Relaxed structures: Fm-3m Pt(111) on Im-3m Cr(111)

9 cells of Pt(111) on 4 of Cr(111), with [01-1] along [10-1]; the film is strained by +0.0% and +0.0% in the plane and +0.2% along its normal. The learned potential PET-MAD placed the film on the substrate, for up to three pairs of terminations. DFT then relaxed up to 6 Å on each side of the interface, with the rest of the substrate held and the rest of the film rigid, and the same atoms of each slab alone.

The interface (Cr56Pt54), relaxed in r2SCAN+rVV10:
110
Lattice="8.346 0 0 -4.173 7.2279 0 0 0 38.4" pbc="T T F"
Cr 2.087 1.205 7.022
Cr 6.26 1.205 7.022
Cr 0 4.819 7.022
Cr 4.173 4.819 7.022
Cr 0 0 7.873
Cr 4.173 0 7.873
Cr -2.087 3.614 7.873
Cr 2.087 3.614 7.873
Cr 0 2.409 8.725
Cr 4.173 2.409 8.725
Cr -2.087 6.023 8.725
Cr 2.087 6.023 8.725
Cr 2.087 1.205 9.577
Cr 6.26 1.205 9.577
Cr 0 4.819 9.577
Cr 4.173 4.819 9.577
Cr 0 0 10.429
Cr 4.173 0 10.429
Cr -2.087 3.614 10.429
Cr 2.087 3.614 10.429
Cr 0 2.409 11.281
Cr 4.173 2.409 11.281
Cr -2.087 6.023 11.281
Cr 2.087 6.023 11.281
Cr 2.087 1.205 12.133
Cr 6.26 1.205 12.133
Cr 0 4.819 12.133
Cr 4.173 4.819 12.133
Cr 0.003 -0.001 12.985
Cr 4.174 0 12.985
Cr -2.085 3.613 12.971
Cr 2.089 3.612 12.985
Cr 0.006 2.406 13.831
Cr 4.171 2.406 13.832
Cr -2.085 6.027 13.832
Cr 2.089 6.022 13.843
Cr 2.09 1.203 14.701
Cr 6.262 1.207 14.679
Cr -0.001 4.816 14.679
Cr 4.179 4.816 14.681
Cr -2.084 3.613 15.501
Cr 4.174 0 15.563
Cr 2.09 3.611 15.563
Cr -4.168 7.227 15.563
Cr 0.016 2.401 16.338
Cr 4.163 2.402 16.344
Cr -2.084 6.036 16.343
Cr 2.088 6.022 16.321
Cr 6.261 1.242 17.261
Cr -0.031 4.799 17.26
Cr 4.209 4.798 17.268
Cr 2.087 1.204 17.453
Cr -2.077 3.611 17.957
Cr 2.091 3.832 18.077
Cr 0.188 7.12 18.073
Cr 3.985 7.114 18.077
Pt -0.1 2.466 18.877
Pt 4.294 2.472 18.882
Pt -2.08 5.891 18.88
Pt 6.255 0.544 19.843
Pt 0.569 5.153 19.843
Pt 3.521 5.194 19.885
Pt 0.705 0.392 20.341
Pt 2.098 2.806 20.34
Pt 3.475 0.403 20.362
Pt -2.067 3.611 20.669
Pt 2.07 6.033 22.175
Pt 7.562 1.328 22.283
Pt 4.971 1.374 22.279
Pt 0.543 3.63 22.282
Pt 3.614 3.626 22.314
Pt -0.789 5.854 22.281
Pt 4.926 5.895 22.313
Pt 2.078 1.208 22.502
Pt 6.254 2.052 24.525
Pt -0.737 4.399 24.525
Pt 2.08 4.429 24.507
Pt 4.901 4.397 24.543
Pt 0.701 6.824 24.486
Pt 3.464 6.824 24.506
Pt 0.659 2.029 24.589
Pt 3.503 2.021 24.598
Pt -2.086 6.796 24.598
Pt 0.672 0.415 26.806
Pt 3.454 0.415 26.806
Pt 6.236 0.415 26.806
Pt -0.72 2.824 26.806
Pt 2.063 2.824 26.806
Pt 4.845 2.824 26.806
Pt -2.111 5.233 26.806
Pt 0.672 5.233 26.806
Pt 3.454 5.233 26.806
Pt 2.063 1.218 29.059
Pt 4.845 1.218 29.059
Pt 7.627 1.218 29.059
Pt 0.672 3.628 29.059
Pt 3.454 3.628 29.059
Pt 6.236 3.628 29.059
Pt -0.719 6.037 29.059
Pt 2.063 6.037 29.059
Pt 4.845 6.037 29.059
Pt 0.669 2.025 31.351
Pt 3.451 2.025 31.351
Pt 6.233 2.025 31.351
Pt -0.722 4.434 31.351
Pt 2.06 4.434 31.351
Pt 4.842 4.434 31.351
Pt -2.113 6.843 31.351
Pt 0.669 6.843 31.351
Pt 3.451 6.843 31.351

The strained slab of Fm-3m Pt(111) alone (Pt54), relaxed in r2SCAN+rVV10:
54
Lattice="8.346 0 0 -4.173 7.2279 0 0 0 25.6" pbc="T T F"
Pt 0.853 0.312 7.147
Pt 3.635 0.312 7.147
Pt 6.417 0.312 7.147
Pt -0.538 2.721 7.147
Pt 2.244 2.721 7.147
Pt 5.026 2.721 7.147
Pt -1.929 5.13 7.147
Pt 0.853 5.13 7.147
Pt 3.635 5.13 7.147
Pt -0.586 1.141 9.437
Pt 2.196 1.141 9.437
Pt 4.978 1.141 9.437
Pt -1.977 3.551 9.437
Pt 0.805 3.551 9.437
Pt 3.587 3.551 9.437
Pt -3.368 5.96 9.437
Pt -0.586 5.96 9.437
Pt 2.196 5.96 9.437
Pt 0.759 1.97 11.679
Pt 3.541 1.97 11.679
Pt 6.323 1.97 11.679
Pt -0.632 4.38 11.679
Pt 2.15 4.38 11.679
Pt 4.932 4.38 11.679
Pt -2.023 6.789 11.679
Pt 0.759 6.789 11.679
Pt 3.541 6.789 11.679
Pt 0.693 0.402 13.925
Pt 3.475 0.402 13.925
Pt 6.257 0.402 13.925
Pt -0.698 2.812 13.925
Pt 2.084 2.812 13.925
Pt 4.866 2.812 13.925
Pt -2.089 5.221 13.925
Pt 0.693 5.221 13.925
Pt 3.475 5.221 13.925
Pt 2.084 1.206 16.178
Pt 4.866 1.206 16.178
Pt 7.648 1.206 16.178
Pt 0.693 3.615 16.178
Pt 3.475 3.615 16.178
Pt 6.257 3.615 16.178
Pt -0.698 6.025 16.178
Pt 2.084 6.025 16.178
Pt 4.866 6.025 16.178
Pt 0.69 2.012 18.47
Pt 3.472 2.012 18.47
Pt 6.254 2.012 18.47
Pt -0.701 4.421 18.47
Pt 2.081 4.421 18.47
Pt 4.863 4.421 18.47
Pt -2.092 6.831 18.47
Pt 0.69 6.831 18.47
Pt 3.472 6.831 18.47
